Relaxed surfaces of Hf3N4 (Fd-3m)

Miller indices refer to the conventional cell with roughly a = 9.0 Å. A slab's termination, or an adsorbate's site, needn't be the most stable one. Unless it was free, the lattice is the bulk crystal's, which may come from another functional.

A (311) slab (48 Hf and 64 N atoms), relaxed in r2SCAN:
112
Lattice="11.0746 0 0 3.6915 12.2435 0 0 0 25.9055" pbc="T T F"
Hf 6.624 6.331 7.656
N 7.627 1.46 8.187
N 7.399 4.634 8.182
N 8.206 7.325 8.175
N 10.174 9.844 8.187
N 2.651 7.598 8.277
N 0.809 1.383 8.36
N 1.918 4.418 8.397
N 3.803 10.563 8.508
Hf 9.827 1.853 8.657
Hf 11.748 8.342 8.667
Hf 2.561 2.475 8.882
Hf 3.391 5.703 8.87
Hf 4.336 8.682 8.908
Hf 5.417 11.793 8.931
Hf 11.113 11.675 8.955
Hf 6.609 2.979 9.144
Hf 9.123 5.595 9.076
N 5.425 6.699 9.183
Hf 8.502 9.127 9.163
N 3.574 0.625 9.404
N 4.517 3.637 9.413
N 6.451 9.777 9.431
N 10.032 3.723 9.601
N 10.906 6.651 9.603
N 9.299 0.382 9.884
N 12.167 9.855 9.885
Hf 11.935 4.697 10.13
Hf 13.917 10.86 10.355
N 1.893 2.899 10.811
N 2.744 5.758 10.806
N 10.249 11.931 10.77
N 8.391 5.822 10.942
N 3.866 8.907 10.887
N 4.745 11.819 10.901
N 7.476 2.769 11.044
Hf 4.572 0.294 11.125
Hf 6.413 6.415 11.131
N 9.343 8.857 11.072
Hf 3.782 3.863 11.385
Hf 5.732 9.963 11.414
Hf 8.332 0.837 11.731
Hf 9.243 3.864 11.71
Hf 10.214 6.962 11.702
Hf 11.123 9.997 11.733
Hf 0.873 1.407 11.842
Hf 2.742 7.514 11.936
N 4.624 2.067 12.248
N 5.478 4.962 12.248
N 11.034 5.019 12.19
N 6.52 8.115 12.293
N 7.408 11.01 12.296
N 12.862 11.147 12.342
N 9.999 2.006 12.365
N 11.874 8.095 12.384
Hf 6.428 3.076 12.924
Hf 8.338 9.167 12.982
N 2.892 4.148 13.521
N 4.767 10.238 13.541
N 1.905 1.096 13.563
N 7.358 1.233 13.61
N 8.246 4.128 13.613
N 3.732 7.225 13.716
N 9.289 7.282 13.657
N 10.142 10.177 13.657
Hf 12.024 4.729 13.969
Hf 13.893 10.836 14.064
Hf 3.643 2.247 14.173
Hf 4.552 5.281 14.203
Hf 5.523 8.38 14.196
Hf 6.434 11.406 14.175
Hf 9.034 2.281 14.491
Hf 10.984 8.38 14.52
N 5.423 3.386 14.833
Hf 8.353 5.829 14.774
Hf 10.194 11.949 14.78
N 7.291 9.474 14.861
N 10.021 0.424 15.005
N 10.9 3.337 15.019
N 6.375 6.421 14.963
N 4.517 0.312 15.136
N 12.023 6.485 15.1
N 12.873 9.344 15.094
Hf 0.849 1.384 15.551
Hf 2.831 7.546 15.776
N 2.599 2.389 16.02
N 5.467 11.862 16.021
N 3.86 5.593 16.302
N 4.734 8.52 16.305
N 8.316 2.466 16.475
N 10.249 8.607 16.493
N 11.192 11.618 16.502
Hf 6.264 3.117 16.743
N 9.341 5.545 16.722
Hf 5.643 6.649 16.829
Hf 8.157 9.264 16.762
Hf 9.35 0.451 16.974
Hf 3.653 0.568 16.951
Hf 10.431 3.562 16.997
Hf 11.375 6.54 17.035
Hf 12.205 9.768 17.023
Hf 3.018 3.902 17.239
Hf 4.939 10.39 17.249
N 10.963 1.681 17.398
N 12.848 7.826 17.508
N 13.957 10.861 17.545
N 12.115 4.646 17.628
N 4.592 2.399 17.718
N 6.56 4.919 17.731
N 7.367 7.61 17.723
N 7.139 10.783 17.718
Hf 8.142 5.913 18.249

A (310) slab (48 Hf and 64 N atoms), relaxed in r2SCAN:
112
Lattice="9.0424 0 0 0 14.2973 0 0 0 26.5264" pbc="T T F"
N 6.645 2.756 7.699
N 3.262 1.516 7.873
Hf 4.653 2.956 8.099
N 8.774 13.495 8.127
N 4.579 5.127 8.344
N 4.825 12.369 8.292
Hf 7.939 1.175 8.384
Hf 6.921 4.813 8.358
Hf 6.911 12.506 8.368
N 8.903 5.051 8.471
N 6.898 6.985 8.97
N 2.3 7.191 9.001
Hf 4.947 7.421 8.952
Hf 4.334 14.256 9.002
Hf 0.094 7.022 9.092
N 6.478 0.038 9.188
Hf 2.242 1.894 9.689
N 0.097 9.104 9.684
N 4.431 9.254 9.723
Hf 1.001 12.913 9.748
N 0.059 2.039 9.81
Hf 3.165 5.504 9.773
Hf 2.169 9.15 9.835
N 4.488 2.206 10.014
N 2.459 14.172 10.011
Hf 4.489 11.376 10.091
N 6.896 11.545 10.145
N 2.31 11.241 10.319
N 2.072 3.963 10.424
Hf 9.034 4.145 10.359
N 6.86 4.376 10.367
N 4.682 6.612 10.902
N 9.022 6.335 11.023
Hf 7.954 9.971 11.063
N 4.636 13.314 11.064
Hf 6.884 6.394 11.198
Hf 6.654 13.549 11.23
N 8.912 13.549 11.34
Hf 5.756 2.912 11.361
N 2.381 8.674 11.817
N 6.833 1.23 11.914
Hf 8.979 1.389 11.923
N 6.78 8.464 11.916
Hf 4.629 8.684 11.883
N 2.061 1.561 12.013
Hf 3.302 14.247 12.347
N 4.493 10.698 12.37
Hf 2.158 3.545 12.523
N 8.996 3.526 12.528
Hf 2.308 10.79 12.469
N 4.357 3.756 12.615
Hf 1.099 7.211 12.559
N 0.109 10.713 12.642
N 2.313 5.734 13.222
N 6.696 5.812 13.214
Hf 4.453 5.763 13.276
N 2.175 12.774 13.312
Hf 8.974 12.823 13.251
N 6.835 12.852 13.304
N 8.878 0.533 13.912
N 4.631 7.873 13.884
Hf 6.679 0.745 14.004
N 4.475 0.763 13.998
Hf 5.621 11.375 13.967
Hf 6.829 7.796 14.058
Hf 7.823 4.34 14.18
N 9.014 7.888 14.157
N 6.582 2.728 14.513
Hf 4.458 2.901 14.603
N 2.312 3.059 14.612
Hf 0.107 9.902 14.643
N 2.259 10.123 14.61
N 6.902 9.912 14.709
Hf 1.234 1.377 15.165
N 4.391 5.038 15.187
Hf 2.133 5.037 15.297
Hf 2.362 12.192 15.328
N 0.115 5.272 15.462
Hf 3.433 8.615 15.464
N 4.501 12.251 15.504
N 0.161 11.974 15.624
N 6.594 0.327 16.103
Hf 4.513 0.144 16.168
N 6.831 7.346 16.207
N 2.339 14.21 16.159
N 2.375 7.041 16.381
Hf 9.011 7.211 16.435
N 9.01 2.083 16.512
N 6.98 4.414 16.515
N 4.58 2.25 16.717
Hf 6.69 9.436 16.691
Hf 6.764 2.396 16.837
Hf 5.522 5.673 16.778
N 8.952 9.333 16.804
N 4.618 9.482 16.843
Hf 7.686 13.082 16.754
N 1.957 4.251 17.338
Hf 4.615 11.565 17.435
Hf 8.856 4.331 17.524
N 6.821 11.395 17.526
Hf 0.426 11.166 17.574
N 2.376 11.601 17.557
Hf 3.418 3.115 18.142
N 4.382 13.535 18.055
Hf 2.389 6.081 18.158
N 0.304 6.218 18.235
N 0.058 13.459 18.182
Hf 2.399 13.774 18.168
Hf 0.132 1.333 18.428
N 4.253 5.091 18.399
N 7.783 2.773 18.654
N 2.124 1.533 18.827
